Relaxed structures from a DFT study of NH2 adsorbed on Ru(0001) precovered with 1.3 PhEt per nm²

They can include metastable forms and reference structures, such as a clean host or a free molecule. Learned potentials proposed many of the starting structures, and made any amorphous part.

A slab (C16H22NRu100), relaxed in rev-vdW-DF2 with the first 50 atoms held:
139
Lattice="13.5531 0 0 -6.7765 11.7373 0 0 0 25" pbc="T T F"
Ru 0 1.565 6
Ru 2.711 1.565 6
Ru 5.421 1.565 6
Ru 8.132 1.565 6
Ru 10.842 1.565 6
Ru -1.355 3.912 6
Ru 1.355 3.912 6
Ru 4.066 3.912 6
Ru 6.777 3.912 6
Ru 9.487 3.912 6
Ru -2.711 6.26 6
Ru 0 6.26 6
Ru 2.711 6.26 6
Ru 5.421 6.26 6
Ru 8.132 6.26 6
Ru -4.066 8.607 6
Ru -1.355 8.607 6
Ru 1.355 8.607 6
Ru 4.066 8.607 6
Ru 6.776 8.607 6
Ru -5.421 10.955 6
Ru -2.711 10.955 6
Ru 0 10.955 6
Ru 2.711 10.955 6
Ru 5.421 10.955 6
Ru 1.355 0.782 8.138
Ru 4.066 0.782 8.138
Ru 6.777 0.782 8.138
Ru 9.487 0.782 8.138
Ru 12.198 0.782 8.138
Ru 0 3.13 8.138
Ru 2.711 3.13 8.138
Ru 5.421 3.13 8.138
Ru 8.132 3.13 8.138
Ru 10.843 3.13 8.138
Ru -1.355 5.477 8.138
Ru 1.355 5.477 8.138
Ru 4.066 5.477 8.138
Ru 6.777 5.477 8.138
Ru 9.487 5.477 8.138
Ru -2.711 7.825 8.138
Ru 0 7.825 8.138
Ru 2.711 7.825 8.138
Ru 5.421 7.825 8.138
Ru 8.132 7.825 8.138
Ru -4.066 10.172 8.138
Ru -1.355 10.172 8.138
Ru 1.355 10.172 8.138
Ru 4.066 10.172 8.138
Ru 6.777 10.172 8.138
Ru 0.007 1.562 10.271
Ru 2.707 1.565 10.26
Ru 5.419 1.568 10.278
Ru 8.133 1.563 10.278
Ru 10.843 1.566 10.275
Ru -1.358 3.913 10.28
Ru 1.353 3.907 10.259
Ru 4.068 3.912 10.279
Ru 6.779 3.916 10.262
Ru 9.485 3.913 10.262
Ru -2.713 6.26 10.282
Ru -0.001 6.254 10.277
Ru 2.709 6.255 10.277
Ru 5.426 6.26 10.281
Ru 8.137 6.259 10.259
Ru -4.065 8.607 10.278
Ru -1.358 8.61 10.275
Ru 1.356 8.619 10.263
Ru 4.07 8.617 10.268
Ru 6.775 8.594 10.281
Ru 0.002 10.949 10.275
Ru -5.412 10.967 10.276
Ru -2.707 10.96 10.273
Ru 2.709 10.959 10.271
Ru 5.411 10.963 10.272
Ru 6.773 0.746 12.326
Ru 9.504 0.74 12.329
Ru 4.097 0.765 12.323
Ru 12.161 0.79 12.325
Ru 5.437 3.122 12.315
Ru 10.838 3.118 12.316
Ru -1.347 5.509 12.319
Ru 1.35 5.506 12.327
Ru 4.049 5.507 12.314
Ru -2.683 7.849 12.331
Ru -0.001 7.824 12.335
Ru 2.659 7.802 12.307
Ru 8.139 7.855 12.324
Ru -4.045 10.145 12.326
Ru -1.349 10.172 12.341
Ru 1.342 10.171 12.336
Ru 6.824 10.171 12.292
Ru 8.136 3.072 12.419
Ru -0.039 3.15 12.441
Ru 2.764 3.168 12.424
Ru 6.741 5.514 12.424
Ru 9.527 5.508 12.45
Ru 5.372 7.873 12.388
Ru 4.088 10.154 12.411
Ru 1.355 0.736 12.456
N 4.746 9.005 14.069
C 2.134 1.125 14.524
C -0.026 2.374 14.536
C 2.858 2.395 14.514
C 7.375 3.416 14.505
C 8.808 3.38 14.514
C 0.677 3.62 14.521
C 2.138 3.631 14.517
C 9.57 4.628 14.52
C 6.679 4.703 14.504
C 7.438 5.92 14.511
C 0.7 1.096 14.573
C 8.906 5.902 14.565
H 4.003 8.606 14.651
H 5.456 9.409 14.686
H 2.67 0.255 14.918
H -1.042 2.364 14.944
H 3.881 2.386 14.902
H 6.839 2.548 14.898
H 9.297 2.487 14.912
H 0.173 4.509 14.911
H 2.633 4.524 14.905
H 10.587 4.584 14.925
H 5.663 4.729 14.908
H 6.949 6.816 14.905
H -4.408 8.004 14.982
H 7.286 10.746 15.041
H 5.741 11.631 14.984
H -2.91 7.074 15.07
C -3.985 7.039 15.321
C 6.795 11.7 15.315
C 0.074 0.159 16.837
C 9.385 6.894 16.838
H -0.413 1.102 17.131
H 8.318 6.882 17.111
H 1.115 0.192 17.191
H 9.835 5.957 17.202
H -3.69 7.73 17.369
H 6.337 11.074 17.358

A slab (C16H22NRu100), relaxed in rev-vdW-DF2 with the first 50 atoms held:
139
Lattice="13.5531 0 0 -6.7765 11.7373 0 0 0 25" pbc="T T F"
Ru 0 1.565 6
Ru 2.711 1.565 6
Ru 5.421 1.565 6
Ru 8.132 1.565 6
Ru 10.842 1.565 6
Ru -1.355 3.912 6
Ru 1.355 3.912 6
Ru 4.066 3.912 6
Ru 6.777 3.912 6
Ru 9.487 3.912 6
Ru -2.711 6.26 6
Ru 0 6.26 6
Ru 2.711 6.26 6
Ru 5.421 6.26 6
Ru 8.132 6.26 6
Ru -4.066 8.607 6
Ru -1.355 8.607 6
Ru 1.355 8.607 6
Ru 4.066 8.607 6
Ru 6.776 8.607 6
Ru -5.421 10.955 6
Ru -2.711 10.955 6
Ru 0 10.955 6
Ru 2.711 10.955 6
Ru 5.421 10.955 6
Ru 1.355 0.782 8.138
Ru 4.066 0.782 8.138
Ru 6.777 0.782 8.138
Ru 9.487 0.782 8.138
Ru 12.198 0.782 8.138
Ru 0 3.13 8.138
Ru 2.711 3.13 8.138
Ru 5.421 3.13 8.138
Ru 8.132 3.13 8.138
Ru 10.843 3.13 8.138
Ru -1.355 5.477 8.138
Ru 1.355 5.477 8.138
Ru 4.066 5.477 8.138
Ru 6.777 5.477 8.138
Ru 9.487 5.477 8.138
Ru -2.711 7.825 8.138
Ru 0 7.825 8.138
Ru 2.711 7.825 8.138
Ru 5.421 7.825 8.138
Ru 8.132 7.825 8.138
Ru -4.066 10.172 8.138
Ru -1.355 10.172 8.138
Ru 1.355 10.172 8.138
Ru 4.066 10.172 8.138
Ru 6.777 10.172 8.138
Ru 5.421 1.559 10.243
Ru -1.358 3.913 10.245
Ru -0.002 1.56 10.275
Ru 2.711 1.559 10.264
Ru 8.135 1.569 10.259
Ru 10.848 1.562 10.271
Ru 1.353 3.915 10.291
Ru 4.066 3.898 10.278
Ru 6.781 3.908 10.276
Ru 9.493 3.914 10.291
Ru -2.709 6.257 10.281
Ru 0.001 6.255 10.277
Ru 2.702 6.27 10.288
Ru 5.429 6.268 10.265
Ru 8.13 6.261 10.284
Ru -4.064 8.608 10.287
Ru -1.355 8.605 10.28
Ru 1.354 8.604 10.273
Ru 4.069 8.596 10.268
Ru 6.782 8.601 10.267
Ru 5.426 10.945 10.281
Ru -5.42 10.956 10.268
Ru -2.705 10.956 10.277
Ru -0.004 10.957 10.275
Ru 2.704 10.951 10.265
Ru 1.334 0.738 12.325
Ru 9.497 0.746 12.319
Ru 12.199 0.725 12.344
Ru 2.707 3.134 12.338
Ru 8.136 3.144 12.333
Ru 4.055 5.444 12.297
Ru 6.795 5.494 12.33
Ru 8.124 7.818 12.339
Ru -2.727 7.865 12.334
Ru 0.03 7.867 12.327
Ru -4.101 10.143 12.333
Ru 1.385 10.162 12.327
Ru 4.051 10.225 12.315
Ru 6.784 10.181 12.332
Ru 4.022 0.75 12.415
Ru 6.814 0.76 12.37
Ru 0.023 3.112 12.364
Ru 5.428 3.148 12.367
Ru 10.818 3.108 12.368
Ru -1.349 5.529 12.415
Ru 1.396 5.482 12.357
Ru 9.438 5.504 12.359
Ru 2.744 7.825 12.42
Ru 5.398 7.814 12.41
Ru -1.351 10.125 12.354
N 4.081 7.789 14.06
C 5.338 0.06 14.424
C 4.109 2.194 14.444
C -0.144 4.744 14.436
C -2.605 4.756 14.428
C 6.604 0.762 14.511
C 6.591 2.201 14.482
C -1.385 2.594 14.482
C 5.353 2.935 14.512
C -0.127 3.294 14.505
C 10.92 3.308 14.508
C 4.069 0.75 14.554
C -1.371 5.503 14.556
H 3.196 2.738 14.736
H 0.785 5.266 14.724
H 10.022 5.288 14.708
H 4.085 6.961 14.664
H 4.09 8.621 14.658
H -1.431 10.728 14.699
H 12.161 1.536 14.778
H 7.503 2.733 14.783
H 7.465 0.241 14.937
H 10.044 2.822 14.944
H 5.344 3.939 14.944
H 1.976 0.553 14.994
H 0.737 2.802 14.958
H -2.245 7.42 14.968
H -0.476 7.405 14.985
H -3.916 10.764 14.982
C 2.935 0.086 15.299
C -1.368 6.822 15.29
C 3.108 0.171 16.821
C -1.387 6.639 16.813
H -2.286 6.091 17.133
H -2.738 11.412 17.138
H 3.154 1.218 17.158
H -0.506 6.073 17.153
H -1.383 7.614 17.324
H -4.508 11.419 17.337

A slab (C16H22NRu100), relaxed in rev-vdW-DF2 with the first 50 atoms held:
139
Lattice="13.5531 0 0 -6.7765 11.7373 0 0 0 25" pbc="T T F"
Ru 0 1.565 6
Ru 2.711 1.565 6
Ru 5.421 1.565 6
Ru 8.132 1.565 6
Ru 10.842 1.565 6
Ru -1.355 3.912 6
Ru 1.355 3.912 6
Ru 4.066 3.912 6
Ru 6.777 3.912 6
Ru 9.487 3.912 6
Ru -2.711 6.26 6
Ru 0 6.26 6
Ru 2.711 6.26 6
Ru 5.421 6.26 6
Ru 8.132 6.26 6
Ru -4.066 8.607 6
Ru -1.355 8.607 6
Ru 1.355 8.607 6
Ru 4.066 8.607 6
Ru 6.776 8.607 6
Ru -5.421 10.955 6
Ru -2.711 10.955 6
Ru 0 10.955 6
Ru 2.711 10.955 6
Ru 5.421 10.955 6
Ru 1.355 0.782 8.138
Ru 4.066 0.782 8.138
Ru 6.777 0.782 8.138
Ru 9.487 0.782 8.138
Ru 12.198 0.782 8.138
Ru 0 3.13 8.138
Ru 2.711 3.13 8.138
Ru 5.421 3.13 8.138
Ru 8.132 3.13 8.138
Ru 10.843 3.13 8.138
Ru -1.355 5.477 8.138
Ru 1.355 5.477 8.138
Ru 4.066 5.477 8.138
Ru 6.777 5.477 8.138
Ru 9.487 5.477 8.138
Ru -2.711 7.825 8.138
Ru 0 7.825 8.138
Ru 2.711 7.825 8.138
Ru 5.421 7.825 8.138
Ru 8.132 7.825 8.138
Ru -4.066 10.172 8.138
Ru -1.355 10.172 8.138
Ru 1.355 10.172 8.138
Ru 4.066 10.172 8.138
Ru 6.777 10.172 8.138
Ru 0.002 1.563 10.248
Ru 2.706 1.565 10.273
Ru 5.422 1.566 10.281
Ru 8.131 1.564 10.283
Ru 10.836 1.569 10.27
Ru -1.362 3.915 10.273
Ru 1.354 3.902 10.275
Ru 4.067 3.908 10.285
Ru 6.776 3.916 10.261
Ru 9.482 3.917 10.276
Ru -2.712 6.259 10.282
Ru -0.008 6.256 10.264
Ru 2.709 6.257 10.277
Ru 5.423 6.258 10.279
Ru 8.134 6.26 10.263
Ru -4.065 8.607 10.279
Ru -1.354 8.609 10.274
Ru 1.354 8.612 10.263
Ru 4.069 8.616 10.271
Ru 6.779 8.598 10.286
Ru 0 10.949 10.275
Ru -5.417 10.965 10.273
Ru -2.707 10.957 10.261
Ru 2.711 10.964 10.266
Ru 5.414 10.961 10.274
Ru 6.78 0.743 12.33
Ru 9.476 0.731 12.325
Ru 4.118 0.768 12.328
Ru 5.403 3.112 12.327
Ru 10.831 3.138 12.32
Ru -1.33 5.514 12.324
Ru 1.355 5.505 12.329
Ru 4.018 5.478 12.323
Ru -2.681 7.845 12.328
Ru 0.001 7.818 12.339
Ru 2.657 7.799 12.307
Ru 8.142 7.857 12.326
Ru -4.02 10.143 12.324
Ru -1.342 10.17 12.339
Ru 1.344 10.171 12.333
Ru 6.835 10.164 12.311
Ru 1.414 0.752 12.43
Ru 12.174 0.779 12.372
Ru 8.137 3.076 12.422
Ru 0 3.158 12.371
Ru 2.752 3.157 12.354
Ru 6.731 5.515 12.422
Ru 5.373 7.873 12.381
Ru 4.062 10.127 12.396
Ru 9.527 5.507 12.453
N 4.711 8.986 14.071
C 0.213 0.081 14.436
C 1.403 2.232 14.429
C 12.482 0.757 14.512
C -1.076 2.195 14.506
C 0.147 2.951 14.517
C 7.363 3.433 14.508
C 8.795 3.415 14.52
C 6.653 4.71 14.505
C 9.542 4.675 14.533
C 7.392 5.936 14.511
C 1.466 0.792 14.566
C 8.86 5.938 14.566
H 3.974 8.561 14.642
H 2.316 2.793 14.697
H 5.413 9.376 14.706
H 7.022 10.754 14.719
H 11.562 2.7 14.829
H 11.632 0.225 14.945
H 9.285 2.527 14.929
H 6.832 2.559 14.893
H 0.15 3.958 14.942
H 5.63 4.719 14.891
H 6.89 6.827 14.899
H 3.571 0.632 14.966
H 10.553 4.657 14.954
H -4.486 8.047 14.963
H -4.064 10.825 14.954
H -2.972 7.144 15.056
C 2.626 0.144 15.282
C -4.047 7.092 15.31
C 2.481 0.21 16.808
C 9.329 6.961 16.829
H 8.263 6.928 17.104
H -5.212 11.436 17.139
H 2.429 1.253 17.155
H 9.8 6.039 17.203
H -3.765 7.815 17.349
H -3.439 11.465 17.301

A slab (C16H22NRu100), relaxed in rev-vdW-DF2 with the first 50 atoms held:
139
Lattice="13.5531 0 0 -6.7765 11.7373 0 0 0 25" pbc="T T F"
Ru 0 1.565 6
Ru 2.711 1.565 6
Ru 5.421 1.565 6
Ru 8.132 1.565 6
Ru 10.842 1.565 6
Ru -1.355 3.912 6
Ru 1.355 3.912 6
Ru 4.066 3.912 6
Ru 6.777 3.912 6
Ru 9.487 3.912 6
Ru -2.711 6.26 6
Ru 0 6.26 6
Ru 2.711 6.26 6
Ru 5.421 6.26 6
Ru 8.132 6.26 6
Ru -4.066 8.607 6
Ru -1.355 8.607 6
Ru 1.355 8.607 6
Ru 4.066 8.607 6
Ru 6.776 8.607 6
Ru -5.421 10.955 6
Ru -2.711 10.955 6
Ru 0 10.955 6
Ru 2.711 10.955 6
Ru 5.421 10.955 6
Ru 1.355 0.782 8.138
Ru 4.066 0.782 8.138
Ru 6.777 0.782 8.138
Ru 9.487 0.782 8.138
Ru 12.198 0.782 8.138
Ru 0 3.13 8.138
Ru 2.711 3.13 8.138
Ru 5.421 3.13 8.138
Ru 8.132 3.13 8.138
Ru 10.843 3.13 8.138
Ru -1.355 5.477 8.138
Ru 1.355 5.477 8.138
Ru 4.066 5.477 8.138
Ru 6.777 5.477 8.138
Ru 9.487 5.477 8.138
Ru -2.711 7.825 8.138
Ru 0 7.825 8.138
Ru 2.711 7.825 8.138
Ru 5.421 7.825 8.138
Ru 8.132 7.825 8.138
Ru -4.066 10.172 8.138
Ru -1.355 10.172 8.138
Ru 1.355 10.172 8.138
Ru 4.066 10.172 8.138
Ru 6.777 10.172 8.138
Ru 2.709 1.558 10.243
Ru 9.486 3.913 10.245
Ru 0.003 1.566 10.264
Ru 5.426 1.562 10.26
Ru 8.135 1.559 10.274
Ru 10.84 1.563 10.272
Ru -1.36 3.915 10.29
Ru 1.354 3.906 10.28
Ru 4.069 3.9 10.273
Ru 6.78 3.915 10.292
Ru -2.71 6.255 10.281
Ru 0.001 6.26 10.284
Ru 2.702 6.268 10.264
Ru 5.43 6.271 10.29
Ru 8.132 6.257 10.277
Ru -4.066 8.605 10.28
Ru -1.356 8.605 10.285
Ru 1.35 8.602 10.268
Ru 4.063 8.596 10.268
Ru 6.779 8.604 10.276
Ru 2.706 10.945 10.28
Ru 5.427 10.95 10.267
Ru -5.416 10.96 10.276
Ru -2.715 10.954 10.276
Ru -0.002 10.957 10.266
Ru 6.793 0.734 12.325
Ru 9.49 0.726 12.343
Ru 12.184 0.747 12.32
Ru 0 3.142 12.338
Ru 5.428 3.135 12.333
Ru 4.078 5.444 12.296
Ru 1.337 5.495 12.331
Ru 0.011 7.822 12.339
Ru -2.696 7.868 12.333
Ru 8.102 7.863 12.33
Ru -1.321 10.146 12.332
Ru 1.339 10.186 12.333
Ru 4.069 10.221 12.313
Ru 6.747 10.16 12.328
Ru 1.309 0.751 12.415
Ru 4.102 0.759 12.371
Ru 2.711 3.149 12.367
Ru 8.107 3.108 12.366
Ru 10.866 3.112 12.366
Ru -1.304 5.497 12.357
Ru 6.739 5.484 12.359
Ru 9.487 5.53 12.416
Ru 2.739 7.811 12.412
Ru 5.391 7.824 12.417
Ru -4.066 10.125 12.354
N 4.059 7.797 14.062
C 2.636 0.062 14.424
C 1.408 2.198 14.441
C 8.245 4.749 14.431
C 10.706 4.753 14.435
C 3.902 0.763 14.514
C 3.889 2.201 14.486
C 9.478 2.594 14.481
C 2.652 2.937 14.513
C 8.225 3.3 14.508
C 10.731 3.303 14.506
C 1.367 0.753 14.552
C 9.475 5.503 14.556
H 0.496 2.743 14.735
H -1.92 5.28 14.718
H 7.317 5.275 14.715
H 4.054 6.97 14.667
H 4.041 8.63 14.657
H -4.134 10.731 14.7
H 9.478 1.537 14.777
H 4.803 2.732 14.784
H 4.763 0.24 14.937
H 7.353 2.808 14.946
H 2.639 3.942 14.942
H 12.831 0.556 15.011
H 11.599 2.817 14.956
H -3.195 7.412 14.988
H 8.59 7.416 14.96
H 6.941 10.769 14.994
C 0.24 0.092 15.309
C 9.468 6.824 15.288
C 0.428 0.18 16.829
C 9.444 6.646 16.812
H 8.548 6.09 17.129
H -5.416 11.421 17.139
H 0.478 1.228 17.161
H -3.225 6.09 17.158
H -4.117 7.622 17.319
H 6.369 11.432 17.355
